Relaxed structures from a DFT study of these cases:
- HfI4 adsorbed on a full inhibitor layer of butanethiol (bound by BuSH → C4H9S* + ½ H2; 6.1 per nm²) on bare Cu(111)
- the reaction HfI4 → HfI3* + I* at a full inhibitor layer of butanethiol (bound by BuSH → C4H9S* + ½ H2; 6.1 per nm²) on bare Cu(111)
- the reaction [C4H9S]* + HfI4 → I* + [C4H9S]HfI3 at a full inhibitor layer of butanethiol (bound by BuSH → C4H9S* + ½ H2; 6.1 per nm²) on bare Cu(111)
- HfI4 adsorbed on a full inhibitor layer of butanethiol (bound by BuSH → C4H9S* + ½ H2; 6.1 per nm²), less one molecule per cell, on bare Cu(111)
- the reaction HfI4 → HfI3* + I* at a full inhibitor layer of butanethiol (bound by BuSH → C4H9S* + ½ H2; 6.1 per nm²), less one molecule per cell, on bare Cu(111)
- the reaction [C4H9S]* + HfI4 → I* + [C4H9S]HfI3 at a full inhibitor layer of butanethiol (bound by BuSH → C4H9S* + ½ H2; 6.1 per nm²), less one molecule per cell, on bare Cu(111)

They can include metastable forms and reference structures, such as a clean host or a free molecule. Learned potentials proposed many of the starting structures, and made any amorphous part.

A slab (C32Cu108H72S8), relaxed in r2SCAN+rVV10 with the first 54 atoms held:
220
Lattice="13.0813 0 0 -6.5407 11.3288 0 0 0 27.5" pbc="T T F"
Cu 2.907 0 6
Cu 7.267 0 6
Cu 11.628 0 6
Cu 0.727 1.259 6
Cu 5.087 1.259 6
Cu 9.448 1.259 6
Cu -1.454 2.518 6
Cu 2.907 2.518 6
Cu 7.267 2.518 6
Cu 0.727 3.776 6
Cu 5.087 3.776 6
Cu 9.448 3.776 6
Cu -1.454 5.035 6
Cu 2.907 5.035 6
Cu 7.267 5.035 6
Cu -3.634 6.294 6
Cu 0.727 6.294 6
Cu 5.087 6.294 6
Cu -1.454 7.553 6
Cu 2.907 7.553 6
Cu 7.267 7.553 6
Cu -3.634 8.811 6
Cu 0.727 8.811 6
Cu 5.087 8.811 6
Cu -5.814 10.07 6
Cu -1.453 10.07 6
Cu 2.907 10.07 6
Cu 1.454 0 8.055
Cu 5.814 0 8.055
Cu 10.174 0 8.055
Cu -0.727 1.259 8.055
Cu 3.634 1.259 8.055
Cu 7.994 1.259 8.055
Cu 1.454 2.518 8.055
Cu 5.814 2.518 8.055
Cu 10.174 2.518 8.055
Cu -0.727 3.776 8.055
Cu 3.634 3.776 8.055
Cu 7.994 3.776 8.055
Cu -2.907 5.035 8.055
Cu 1.454 5.035 8.055
Cu 5.814 5.035 8.055
Cu -0.727 6.294 8.055
Cu 3.634 6.294 8.055
Cu 7.994 6.294 8.055
Cu -2.907 7.553 8.055
Cu 1.454 7.553 8.055
Cu 5.814 7.553 8.055
Cu -5.087 8.811 8.055
Cu -0.727 8.811 8.055
Cu 3.634 8.811 8.055
Cu -2.907 10.07 8.055
Cu 1.454 10.07 8.055
Cu 5.814 10.07 8.055
Cu 2.177 1.247 10.131
Cu 6.518 1.24 10.11
Cu 10.893 1.239 10.122
Cu -0.004 2.498 10.078
Cu 4.359 2.523 10.105
Cu 8.727 2.497 10.105
Cu 2.188 3.741 10.096
Cu 6.532 3.765 10.086
Cu 10.889 3.755 10.08
Cu -0.037 5.014 10.088
Cu 4.372 5.032 10.13
Cu 8.705 5.019 10.14
Cu -2.185 6.293 10.101
Cu 2.173 6.281 10.065
Cu 6.534 6.296 10.134
Cu -0.004 7.542 10.078
Cu 4.353 7.54 10.097
Cu 8.726 7.524 10.11
Cu -2.18 8.795 10.133
Cu 2.171 8.816 10.142
Cu 6.553 8.798 10.101
Cu -4.35 10.059 10.088
Cu 0.006 10.071 10.104
Cu 4.358 10.077 10.128
Cu -2.175 11.306 10.086
Cu 2.183 11.283 10.124
Cu 6.535 11.317 10.102
Cu 9.464 1.214 12.146
Cu 5.068 1.275 12.144
Cu -1.442 2.54 12.102
Cu 7.261 2.508 12.09
Cu 0.727 3.791 12.097
Cu -1.448 4.997 12.134
Cu 2.877 5.029 12.1
Cu 0.703 6.224 12.088
Cu 2.77 7.459 12.103
Cu -3.586 8.796 12.149
Cu 5.185 8.833 12.089
Cu -5.778 10.119 12.107
Cu -1.431 10.12 12.144
Cu -3.609 11.277 12.117
Cu 7.227 0.039 12.169
Cu 0.765 1.29 12.159
Cu 2.889 2.599 12.202
Cu 9.446 3.676 12.166
Cu 5.087 3.752 12.18
Cu 7.278 5.001 12.166
Cu -3.609 6.298 12.166
Cu 5.036 6.367 12.191
Cu -1.422 7.471 12.162
Cu 7.294 7.489 12.18
Cu 0.692 8.799 12.153
Cu 5.126 11.305 12.2
Cu 2.95 9.995 12.3
S 3.935 8.383 13.845
S 3.546 1.28 13.924
S 10.129 4.963 13.936
S -5.004 8.7 13.921
S -0.889 8.773 13.94
S 8.595 0.194 13.98
S -0.62 1.202 13.965
S 5.857 4.982 13.954
H 5.72 1.299 15.01
H -0.972 4.08 15.01
H -1.009 5.858 15.05
H 1.352 0.419 15.133
H 10.063 1.614 15.237
H 8.424 2.279 15.199
H 4.824 2.827 15.185
C -1.6 4.952 15.211
H 0.88 7.672 15.169
H -3.148 7.841 15.202
H 1.014 9.44 15.248
C 9.003 1.365 15.35
C 4.748 1.74 15.253
H 7.881 4.893 15.277
C 0.321 8.598 15.328
H 4.415 10.201 15.316
C 0.315 0.568 15.434
C -4.203 7.995 15.436
H 5.668 8.935 15.364
C 4.59 9.125 15.398
C 6.84 4.64 15.489
H 8.41 7.023 15.601
H 6.78 3.563 15.664
H 6.421 10.927 15.673
H 0.779 2.43 16.397
H -3.85 9.854 16.443
H 6.368 6.486 16.488
C 4.244 1.3 16.613
C 0.193 1.526 16.604
C -2.219 4.906 16.595
H 4.032 7.438 16.605
H -1.132 7.749 16.649
C 3.948 8.53 16.633
C -0.44 8.599 16.641
H 2.88 8.76 16.632
C -4.395 8.92 16.623
H 4.299 0.208 16.692
H 7.646 0.447 16.74
C 8.712 0.704 16.684
H 3.186 1.567 16.707
H -0.85 1.852 16.708
H 10.231 4.013 16.674
C 6.294 5.408 16.679
H -2.886 5.766 16.721
H 7.629 9.195 16.711
H -1.064 9.5 16.695
H 2.714 11.082 16.74
H 5.225 5.192 16.797
H 6.1 1.816 17.583
H -0.52 4.04 17.59
H -0.551 5.788 17.637
H 4.845 3.03 17.727
C -1.185 4.898 17.716
H 1.667 0.49 17.786
H 10.175 1.781 17.836
C 5.025 1.95 17.751
H 8.605 2.551 17.784
H 8.109 5.257 17.826
H 1.119 7.653 17.787
C 0.652 0.879 17.908
C 9.097 1.577 17.873
H -2.881 8.008 17.852
C -3.937 8.279 17.929
C 0.468 8.532 17.864
H 5.663 8.808 17.897
C 4.597 9.064 17.908
H 1.13 9.405 17.864
H 4.551 10.16 17.907
C 7.042 5.051 17.961
H 0.022 0.005 18.108
H 6.964 3.973 18.13
H 8.6 7.34 18.072
H 1.24 2.703 18.928
H 6.55 6.873 19.04
H -3.599 10.117 19.031
C 4.645 1.393 19.116
C 0.601 1.831 19.095
C -1.843 4.846 19.09
C -4.145 9.177 19.14
H 4.887 0.329 19.182
C 8.738 0.932 19.204
H 10.621 3.948 19.191
H -2.497 5.709 19.243
C 6.514 5.79 19.182
H 3.947 7.433 19.178
H -0.963 7.609 19.209
C -0.308 8.482 19.173
C 3.951 8.525 19.178
H 7.665 0.728 19.263
H 3.573 1.499 19.299
H -0.415 2.197 19.261
H 2.915 8.857 19.263
H -5.202 9.427 19.268
H -0.937 9.369 19.291
H 2.72 11.309 19.332
H 5.473 5.52 19.379
H 5.175 1.904 19.923
H -1.104 4.837 19.894
H 0.934 1.342 20.013
H 9.002 1.573 20.049
H 0.362 8.431 20.034
H 7.095 5.552 20.076
H -3.801 8.695 20.057
H 4.484 8.856 20.071

A slab (C32Cu108H72HfI4S8), relaxed in r2SCAN+rVV10 with the first 54 atoms held:
225
Lattice="13.0813 0 0 -6.5407 11.3288 0 0 0 32.5" pbc="T T F"
Cu 2.907 0 6
Cu 7.267 0 6
Cu 11.628 0 6
Cu 0.727 1.259 6
Cu 5.087 1.259 6
Cu 9.448 1.259 6
Cu -1.454 2.518 6
Cu 2.907 2.518 6
Cu 7.267 2.518 6
Cu 0.727 3.776 6
Cu 5.087 3.776 6
Cu 9.448 3.776 6
Cu -1.454 5.035 6
Cu 2.907 5.035 6
Cu 7.267 5.035 6
Cu -3.634 6.294 6
Cu 0.727 6.294 6
Cu 5.087 6.294 6
Cu -1.454 7.553 6
Cu 2.907 7.553 6
Cu 7.267 7.553 6
Cu -3.634 8.811 6
Cu 0.727 8.811 6
Cu 5.087 8.811 6
Cu -5.814 10.07 6
Cu -1.453 10.07 6
Cu 2.907 10.07 6
Cu 1.454 0 8.056
Cu 5.814 0 8.056
Cu 10.174 0 8.056
Cu -0.727 1.259 8.056
Cu 3.634 1.259 8.056
Cu 7.994 1.259 8.056
Cu 1.454 2.518 8.056
Cu 5.814 2.518 8.056
Cu 10.174 2.518 8.056
Cu -0.727 3.776 8.056
Cu 3.634 3.776 8.056
Cu 7.994 3.776 8.056
Cu -2.907 5.035 8.056
Cu 1.454 5.035 8.056
Cu 5.814 5.035 8.056
Cu -0.727 6.294 8.056
Cu 3.634 6.294 8.056
Cu 7.994 6.294 8.056
Cu -2.907 7.553 8.056
Cu 1.454 7.553 8.056
Cu 5.814 7.553 8.056
Cu -5.087 8.811 8.056
Cu -0.727 8.811 8.056
Cu 3.634 8.811 8.056
Cu -2.907 10.07 8.056
Cu 1.454 10.07 8.056
Cu 5.814 10.07 8.056
Cu 6.526 1.24 10.112
Cu 10.895 1.241 10.12
Cu 2.17 1.26 10.127
Cu -0.007 2.51 10.075
Cu 4.356 2.513 10.129
Cu 8.728 2.488 10.108
Cu 6.535 3.748 10.076
Cu 2.208 3.757 10.105
Cu 10.903 3.767 10.091
Cu -0.007 5.043 10.105
Cu 4.364 5.001 10.112
Cu 8.731 5.025 10.107
Cu -2.186 6.302 10.103
Cu 2.175 6.274 10.102
Cu 6.53 6.279 10.109
Cu -4.355 7.545 10.137
Cu -0.018 7.548 10.097
Cu 4.359 7.529 10.087
Cu -2.221 8.795 10.12
Cu 2.18 8.793 10.132
Cu 6.527 8.796 10.103
Cu -4.365 10.055 10.116
Cu -0.004 10.059 10.112
Cu 4.358 10.058 10.127
Cu -2.187 11.32 10.094
Cu 2.18 11.289 10.097
Cu 6.535 11.312 10.087
Cu 0.733 3.796 12.041
Cu 0.709 1.264 12.13
Cu 7.292 2.482 12.109
Cu -1.455 2.551 12.123
Cu 9.456 3.674 12.134
Cu 7.286 5.019 12.08
Cu -1.405 5.052 12.126
Cu 0.746 6.312 12.142
Cu 7.233 7.447 12.135
Cu 5.115 8.766 12.131
Cu -1.464 10.091 12.104
Cu 7.244 10.093 12.126
Cu -3.69 11.308 12.121
Cu 0.685 11.327 12.149
Cu 9.458 1.185 12.16
Cu 5.116 1.271 12.164
Cu 2.909 2.53 12.235
Cu 5.094 3.786 12.18
Cu 2.952 5.043 12.201
Cu 5.051 6.242 12.18
Cu -3.625 6.32 12.169
Cu 2.896 7.5 12.157
Cu -1.444 7.552 12.159
Cu 0.732 8.807 12.15
Cu 2.935 10.012 12.216
Cu 5.091 11.255 12.163
Cu -3.715 8.834 12.303
S 12.355 1.136 13.916
S 3.766 1.189 13.948
S -2.816 5.006 13.858
S -1.972 8.989 13.949
S 8.551 0.033 13.978
S 7.675 8.568 13.978
S 4.153 8.327 14.114
I 6.807 3.786 14.297
I 1.614 3.836 14.431
I 0.85 7.462 14.626
H 8.98 2.224 14.945
Hf 3.34 6.105 14.91
H 1.308 0.813 15.173
H -0.145 10.013 15.152
H 4.334 10.453 15.188
C 9.045 1.206 15.328
H -0.891 4.859 15.296
H -3.573 7.652 15.252
H -1.664 10.89 15.317
C 0.266 0.567 15.377
C -1.887 5.285 15.427
H 7.999 6.712 15.432
C 8.435 7.713 15.431
C -1.21 9.903 15.365
H 6.719 10.809 15.385
H 10.099 0.993 15.516
H 4.196 3.013 15.481
H -1.785 6.369 15.503
C 4.271 1.927 15.572
C 4.39 9.435 15.572
H 5.327 1.675 15.672
H 5.415 9.215 15.875
S 5.426 6.346 16.123
H 7.15 1.179 16.343
H 2.423 9.506 16.436
H 10.403 3.615 16.5
C 8.205 1.003 16.575
C -2.586 4.696 16.63
H -1.287 8.145 16.609
H 3.405 0.328 16.727
C -0.249 1.198 16.659
H 11.737 1.18 16.666
H 2.461 1.816 16.718
H 0.035 2.257 16.695
H 9.477 5.096 16.704
C 8.123 8.46 16.71
C -1.471 9.221 16.693
C 3.422 9.154 16.702
H -4.541 9.473 16.66
C 3.48 1.422 16.761
H 7.04 8.572 16.814
H 3.336 8.075 16.858
H 1.737 11.291 16.896
H -2.523 9.341 16.962
H 6.834 4.851 17.295
H 5.163 4.3 17.388
H 8.396 2.95 17.48
C 5.803 5.176 17.476
I 2.204 5.427 17.529
H 0.455 9.65 17.512
C 8.647 1.911 17.72
H 9.74 1.876 17.795
H -3.36 7.546 17.845
C -0.591 9.773 17.807
H 1.34 0.428 17.902
C 0.25 0.476 17.907
H -0.825 4.514 17.852
C -1.8 5.009 17.903
H -1.579 6.082 17.931
C -4.434 7.729 17.942
H 6.45 10.767 17.874
H -0.756 10.851 17.911
H 5.225 1.712 17.976
H 8.178 6.74 17.989
C 3.894 9.744 18.027
H 3.925 10.839 17.967
C 4.144 1.86 18.068
H 3.987 2.933 18.198
H 4.924 9.413 18.198
C 5.68 5.804 18.853
H 6.246 6.739 18.882
H 6.956 1.583 19.049
H 4.635 6.067 19.037
C 8.046 1.525 19.064
H -0.542 8.017 19.071
C -0.828 9.07 19.136
H 1.991 9.581 19.067
H 3.725 0.047 19.188
C -0.235 1.145 19.184
H 11.754 1.166 19.226
H 0.116 2.18 19.242
H 10.388 3.53 19.22
C -2.525 4.608 19.18
H 9.582 5.099 19.25
C -4.715 8.499 19.225
C 3.035 9.293 19.201
H -4.246 9.486 19.198
H 8.321 0.503 19.334
C 3.634 1.131 19.302
H 3.06 8.205 19.296
H 7.293 8.659 19.363
H -1.881 9.112 19.427
H 2.586 1.363 19.497
H 7.219 4.586 19.739
H 8.396 2.188 19.858
H 5.601 3.936 19.918
C 6.179 4.867 19.947
H -0.245 9.523 19.94
H 0.12 0.618 20.073
H -1.947 4.885 20.064
H -4.338 7.972 20.104
H 3.386 9.726 20.14
H 4.204 1.419 20.188
C 6.08 5.499 21.329
H 6.679 6.412 21.382
H 5.047 5.771 21.559
H 6.431 4.823 22.109

A slab (C32Cu108H72HfI4S8), relaxed in r2SCAN+rVV10 with the first 54 atoms held:
225
Lattice="13.0813 0 0 -6.5407 11.3288 0 0 0 32.5" pbc="T T F"
Cu 2.907 0 6
Cu 7.267 0 6
Cu 11.628 0 6
Cu 0.727 1.259 6
Cu 5.087 1.259 6
Cu 9.448 1.259 6
Cu -1.454 2.518 6
Cu 2.907 2.518 6
Cu 7.267 2.518 6
Cu 0.727 3.776 6
Cu 5.087 3.776 6
Cu 9.448 3.776 6
Cu -1.454 5.035 6
Cu 2.907 5.035 6
Cu 7.267 5.035 6
Cu -3.634 6.294 6
Cu 0.727 6.294 6
Cu 5.087 6.294 6
Cu -1.454 7.553 6
Cu 2.907 7.553 6
Cu 7.267 7.553 6
Cu -3.634 8.811 6
Cu 0.727 8.811 6
Cu 5.087 8.811 6
Cu -5.814 10.07 6
Cu -1.453 10.07 6
Cu 2.907 10.07 6
Cu 1.454 0 8.056
Cu 5.814 0 8.056
Cu 10.174 0 8.056
Cu -0.727 1.259 8.056
Cu 3.634 1.259 8.056
Cu 7.994 1.259 8.056
Cu 1.454 2.518 8.056
Cu 5.814 2.518 8.056
Cu 10.174 2.518 8.056
Cu -0.727 3.776 8.056
Cu 3.634 3.776 8.056
Cu 7.994 3.776 8.056
Cu -2.907 5.035 8.056
Cu 1.454 5.035 8.056
Cu 5.814 5.035 8.056
Cu -0.727 6.294 8.056
Cu 3.634 6.294 8.056
Cu 7.994 6.294 8.056
Cu -2.907 7.553 8.056
Cu 1.454 7.553 8.056
Cu 5.814 7.553 8.056
Cu -5.087 8.811 8.056
Cu -0.727 8.811 8.056
Cu 3.634 8.811 8.056
Cu -2.907 10.07 8.056
Cu 1.454 10.07 8.056
Cu 5.814 10.07 8.056
Cu 6.536 1.244 10.11
Cu 10.895 1.238 10.123
Cu 2.17 1.257 10.123
Cu -0.009 2.507 10.075
Cu 4.357 2.512 10.122
Cu 8.736 2.495 10.128
Cu 6.54 3.742 10.079
Cu 2.206 3.751 10.104
Cu 10.901 3.765 10.096
Cu -0.005 5.037 10.104
Cu 4.363 4.997 10.109
Cu 8.732 5.017 10.103
Cu -2.182 6.3 10.101
Cu 2.17 6.266 10.092
Cu 6.529 6.277 10.103
Cu -0.021 7.547 10.097
Cu 4.36 7.53 10.082
Cu 8.719 7.546 10.121
Cu -2.223 8.794 10.119
Cu 2.176 8.795 10.133
Cu 6.52 8.796 10.109
Cu -4.37 10.053 10.112
Cu -0.004 10.06 10.109
Cu 4.352 10.053 10.141
Cu -2.187 11.321 10.086
Cu 2.187 11.284 10.109
Cu 6.532 11.309 10.088
Cu 0.735 3.789 12.047
Cu 0.713 1.262 12.125
Cu 5.128 1.274 12.141
Cu -1.455 2.547 12.124
Cu 7.299 2.486 12.132
Cu 7.288 5.022 12.07
Cu -1.399 5.054 12.121
Cu -3.631 6.316 12.128
Cu 0.739 6.31 12.138
Cu 7.23 7.442 12.134
Cu 2.885 7.48 12.118
Cu 0.72 8.802 12.149
Cu -1.465 10.095 12.095
Cu 7.239 10.093 12.132
Cu -3.691 11.3 12.112
Cu 0.686 11.322 12.145
Cu 9.462 1.189 12.168
Cu 2.918 2.521 12.228
Cu 9.467 3.701 12.182
Cu 5.101 3.783 12.173
Cu 2.948 5.038 12.198
Cu 5.045 6.243 12.172
Cu -1.459 7.556 12.167
Cu 5.114 8.754 12.151
Cu 5.087 11.255 12.167
Cu -3.736 8.823 12.288
Cu 2.926 9.997 12.275
S 12.389 1.129 13.923
S 3.798 1.164 13.921
S -2.743 4.953 13.886
S -2.018 9.018 13.932
S 8.52 0.133 14
S 7.613 8.575 13.978
S 3.993 8.458 14.09
I 6.811 3.864 14.306
I 1.705 3.81 14.418
I 0.696 7.353 14.639
Hf 3.278 6.181 14.881
H 9.129 2.284 14.954
H -0.152 9.953 15.143
H 1.354 0.771 15.158
H -3.618 7.676 15.243
H 4.404 10.534 15.172
H -0.824 4.793 15.334
H -1.637 10.88 15.341
C 0.308 0.553 15.38
C 9.054 1.274 15.363
H -1.861 3.358 15.439
C -1.855 4.451 15.431
C 8.394 7.753 15.442
C -1.218 9.877 15.362
H 6.733 10.798 15.403
C 4.33 1.893 15.537
H 4.273 2.98 15.453
H 7.955 6.754 15.473
H 10.061 0.941 15.621
H 5.382 1.618 15.614
C 4.35 9.515 15.554
H 5.344 9.186 15.861
S 5.359 6.463 16.073
H 7.184 1.706 16.316
H 2.413 9.846 16.406
H -1.471 8.081 16.518
C 8.135 1.23 16.57
H -2.425 6.132 16.624
H -4.545 9.538 16.627
H 3.382 0.315 16.664
C -0.168 1.211 16.663
H 11.818 1.233 16.684
C 3.552 1.396 16.738
H 0.153 2.26 16.688
H 9.499 4.819 16.662
C -2.508 5.042 16.662
C 8.103 8.534 16.707
C -1.497 9.165 16.673
C 3.346 9.344 16.673
H 7.906 0.197 16.843
H 2.57 1.876 16.766
H 3.1 8.284 16.807
H 7.022 8.668 16.814
H -2.507 9.408 17.011
H 9.052 2.96 17.445
H 6.741 5.056 17.395
H 0.513 9.281 17.402
H 5.05 4.548 17.512
C 5.712 5.413 17.527
I 2.193 5.465 17.529
C 8.762 1.954 17.759
C -0.494 9.511 17.766
H 1.414 0.403 17.889
C 0.326 0.484 17.911
H 5.344 1.325 17.906
H -1.847 3.42 17.908
C -1.851 4.514 17.936
H -0.8 4.819 17.948
H -3.383 7.649 17.857
H 6.492 10.786 17.896
H 4.219 10.891 17.897
H 9.689 1.444 18.04
C 4.326 1.71 18.016
H 8.165 6.842 18.03
C -4.454 7.831 17.955
C 3.897 9.85 18
H -0.519 10.588 17.966
H 4.416 2.796 18.116
H 4.798 9.27 18.235
H 6.977 2.683 18.751
C 5.564 6.182 18.827
H 6.185 7.081 18.793
H 4.529 6.519 18.925
H -0.654 7.658 18.869
C 7.841 2.052 18.968
C -0.754 8.733 19.048
H 2.019 10.348 18.961
C 2.897 9.722 19.139
H 3.611 0.055 19.218
C -0.112 1.181 19.191
H 0.266 2.207 19.226
H 9.474 4.711 19.197
C -2.549 4.986 19.205
C -4.712 8.633 19.223
H 2.553 8.689 19.237
H -4.206 9.601 19.18
C 3.706 1.142 19.282
H 7.468 1.068 19.267
H 11.879 1.232 19.259
H -2.493 6.071 19.31
H 7.304 8.836 19.36
H -1.762 8.92 19.428
H 2.713 1.558 19.462
H 8.361 2.484 19.825
H -0.046 9.004 19.833
H 6.984 5.003 19.941
C 5.945 5.341 20.04
H 0.253 0.656 20.076
H 5.327 4.435 20.058
H -2.093 4.542 20.093
H -4.354 8.106 20.11
H 3.337 10.026 20.091
H 4.324 1.369 20.153
C 5.773 6.109 21.344
H 6.404 7.001 21.354
H 4.737 6.434 21.467
H 6.039 5.5 22.209

A slab (C32Cu108H72S8), relaxed in r2SCAN+rVV10 with the first 54 atoms held:
220
Lattice="13.0813 0 0 -6.5407 11.3288 0 0 0 27.5" pbc="T T F"
Cu 2.907 0 6
Cu 7.267 0 6
Cu 11.628 0 6
Cu 0.727 1.259 6
Cu 5.087 1.259 6
Cu 9.448 1.259 6
Cu -1.454 2.518 6
Cu 2.907 2.518 6
Cu 7.267 2.518 6
Cu 0.727 3.776 6
Cu 5.087 3.776 6
Cu 9.448 3.776 6
Cu -1.454 5.035 6
Cu 2.907 5.035 6
Cu 7.267 5.035 6
Cu -3.634 6.294 6
Cu 0.727 6.294 6
Cu 5.087 6.294 6
Cu -1.454 7.553 6
Cu 2.907 7.553 6
Cu 7.267 7.553 6
Cu -3.634 8.811 6
Cu 0.727 8.811 6
Cu 5.087 8.811 6
Cu -5.814 10.07 6
Cu -1.453 10.07 6
Cu 2.907 10.07 6
Cu 1.454 0 8.055
Cu 5.814 0 8.055
Cu 10.174 0 8.055
Cu -0.727 1.259 8.055
Cu 3.634 1.259 8.055
Cu 7.994 1.259 8.055
Cu 1.454 2.518 8.055
Cu 5.814 2.518 8.055
Cu 10.174 2.518 8.055
Cu -0.727 3.776 8.055
Cu 3.634 3.776 8.055
Cu 7.994 3.776 8.055
Cu -2.907 5.035 8.055
Cu 1.454 5.035 8.055
Cu 5.814 5.035 8.055
Cu -0.727 6.294 8.055
Cu 3.634 6.294 8.055
Cu 7.994 6.294 8.055
Cu -2.907 7.553 8.055
Cu 1.454 7.553 8.055
Cu 5.814 7.553 8.055
Cu -5.087 8.811 8.055
Cu -0.727 8.811 8.055
Cu 3.634 8.811 8.055
Cu -2.907 10.07 8.055
Cu 1.454 10.07 8.055
Cu 5.814 10.07 8.055
Cu 2.178 1.242 10.127
Cu 10.881 1.234 10.124
Cu 6.516 1.262 10.13
Cu -0.007 2.494 10.085
Cu 4.352 2.508 10.076
Cu 8.708 2.489 10.135
Cu 2.187 3.752 10.093
Cu 6.535 3.769 10.093
Cu 10.89 3.753 10.075
Cu -0.025 5.022 10.083
Cu 4.365 5.034 10.113
Cu 8.724 5.019 10.115
Cu -2.18 6.296 10.103
Cu 2.185 6.301 10.077
Cu -0.005 7.546 10.08
Cu 4.355 7.532 10.089
Cu 8.724 7.524 10.114
Cu -2.186 8.794 10.139
Cu 6.542 8.785 10.095
Cu -4.359 10.054 10.111
Cu 0.003 10.066 10.093
Cu 4.359 10.066 10.131
Cu -2.178 11.303 10.093
Cu 2.166 11.301 10.089
Cu 6.533 11.319 10.094
Cu 6.541 6.288 10.156
Cu 2.175 8.798 10.159
Cu 7.204 0.043 12.126
Cu 0.776 1.255 12.143
Cu 5.026 1.265 12.149
Cu 11.628 2.506 12.099
Cu 9.47 3.66 12.15
Cu 0.728 3.781 12.085
Cu 5.018 3.778 12.107
Cu -1.415 4.994 12.115
Cu 2.866 5.033 12.104
Cu 0.736 6.253 12.072
Cu 5.091 8.774 12.098
Cu -1.426 10.092 12.145
Cu 7.244 10.068 12.097
Cu -3.622 11.233 12.149
Cu 9.426 1.2 12.172
Cu 7.236 2.516 12.194
Cu 2.884 2.597 12.174
Cu 7.329 5.053 12.155
Cu -3.59 6.29 12.165
Cu 5.108 6.292 12.197
Cu -1.41 7.475 12.173
Cu 2.873 7.547 12.187
Cu 7.277 7.52 12.199
Cu -3.582 8.776 12.171
Cu 0.714 8.799 12.16
Cu 2.938 10.023 12.189
Cu 5.093 11.259 12.214
S -0.562 1.129 13.932
S 3.385 1.214 13.918
S 6.536 3.873 13.887
S 10.241 4.893 13.909
S 2.114 11.213 13.943
S 3.882 6.793 14.039
S -4.93 8.605 13.972
S -0.813 8.692 13.978
H 5.531 0.577 14.885
H -0.78 4.103 14.923
H 5.444 8.429 14.927
H 0.779 7.22 15.059
H 1.304 8.911 15.117
H 3.759 8.981 15.052
H 9.593 1.71 15.238
C -1.518 4.855 15.212
H -1.05 5.842 15.183
C 4.428 8.127 15.2
H -5.43 11.235 15.168
C 4.66 1.126 15.254
H 8.503 6.615 15.291
H -3.166 7.689 15.322
C 0.45 8.243 15.26
H 10.522 0.219 15.395
C 0.12 0.281 15.431
C 9.513 0.633 15.401
H 4.945 2.163 15.44
H 8.4 3.708 15.373
C -4.256 7.651 15.408
C 7.34 3.47 15.493
H 7.229 2.393 15.633
H 6.012 10.752 15.635
H -2.683 10.747 16.269
H 0.904 2.029 16.382
C 4.055 0.476 16.484
H 6.853 5.323 16.457
C 0.168 1.245 16.601
H 10.54 3.546 16.567
H 5.624 4.088 16.636
C 6.709 4.25 16.63
C -2.135 4.564 16.567
C 4.352 7.603 16.625
C -0.158 8.398 16.641
C 8.781 0.286 16.68
H 7.766 0.694 16.652
H 3.086 0.942 16.692
H -0.799 1.751 16.707
H -2.983 5.238 16.726
H -1.071 7.793 16.709
H 7.238 8.213 16.73
C -4.749 8.261 16.705
H -4.487 9.324 16.733
H 2.121 10.527 16.742
H 5.091 6.805 16.762
H 3.373 7.137 16.781
H -0.473 9.439 16.778
H 5.932 0.183 17.5
H 5.563 9.127 17.549
H 3.863 9.514 17.475
H -0.304 4.036 17.575
H 1.116 6.962 17.615
C 4.945 0.604 17.716
C -1.144 4.725 17.715
H -0.722 5.733 17.679
H 1.713 8.603 17.679
C 4.564 8.695 17.667
C 0.802 8.002 17.758
H -5.112 11.279 17.774
H 10.541 0.448 17.91
C 0.519 0.543 17.91
C 9.502 0.797 17.923
H 5.105 1.666 17.934
H 9.547 1.891 17.887
H 8.639 6.501 17.905
C -4.186 7.566 17.94
H -3.09 7.616 17.918
C 7.294 3.857 17.984
H 8.37 4.064 17.99
H 7.194 2.774 18.117
H 6.27 11.153 18.155
H -2.331 10.169 18.733
H 1.511 2.223 18.86
C -2.189 11.235 18.932
H 6.726 5.665 19.035
C 0.703 1.515 19.067
H 10.853 3.492 19.137
C -1.796 4.494 19.072
C 6.62 4.582 19.14
C 0.188 8.18 19.139
C 4.384 8.192 19.093
H 3.377 0.329 19.189
C 8.824 0.346 19.21
H 7.786 0.69 19.248
H -0.207 2.096 19.238
H 5.55 4.358 19.171
H -2.604 5.211 19.242
H -0.729 7.591 19.241
C -4.708 8.175 19.235
H 5.062 7.362 19.306
H 3.367 7.827 19.252
H 7.284 8.111 19.284
H -4.441 9.233 19.306
H -0.073 9.226 19.316
H 2.269 10.583 19.28
H 4.578 8.979 19.826
H -1.544 11.327 19.808
H -1.077 4.601 19.887
H 0.873 7.868 19.93
H 0.944 0.993 19.995
H 9.336 0.731 20.093
H 7.052 4.297 20.102
H -4.303 7.668 20.113
